Relaxed structures: I4/mmm In(001) on Pbca HfO2(010)

5 cells of In(001) on 2 of HfO2(010), with [2-10] along [10-1]; the film is strained by −0.3% and −3.7% in the plane and +4.5% along its normal. The learned potential PET-MAD placed the film on the substrate, for up to three pairs of terminations. DFT then relaxed up to 6 Å on each side of the interface, with the rest of the substrate held and the rest of the film rigid, and the same atoms of each slab alone.

The strained slab of I4/mmm In(001) alone (In25), relaxed in r2SCAN+rVV10:
25
Lattice="5.037 5.2138 0 -5.037 5.2138 0 0 0 23.04" pbc="T T F"
In 1.504 3.307 6.406
In -1.519 4.347 6.407
In -4.54 5.394 6.407
In 2.511 6.433 6.407
In -0.51 7.479 6.409
In -0.504 2.258 8.916
In 3.525 4.344 8.916
In 0.502 5.386 8.914
In -2.52 6.429 8.914
In 1.51 8.515 8.915
In 1.57 3.3 11.516
In -1.452 4.342 11.516
In -4.474 5.385 11.516
In 2.577 6.428 11.516
In -0.445 7.471 11.516
In -0.447 2.249 13.934
In 3.582 4.334 13.934
In 0.56 5.377 13.934
In -2.462 6.42 13.934
In 1.567 8.505 13.934
In 1.567 3.294 16.363
In -1.455 4.337 16.363
In -4.477 5.38 16.363
In 2.575 6.422 16.363
In -0.447 7.465 16.363
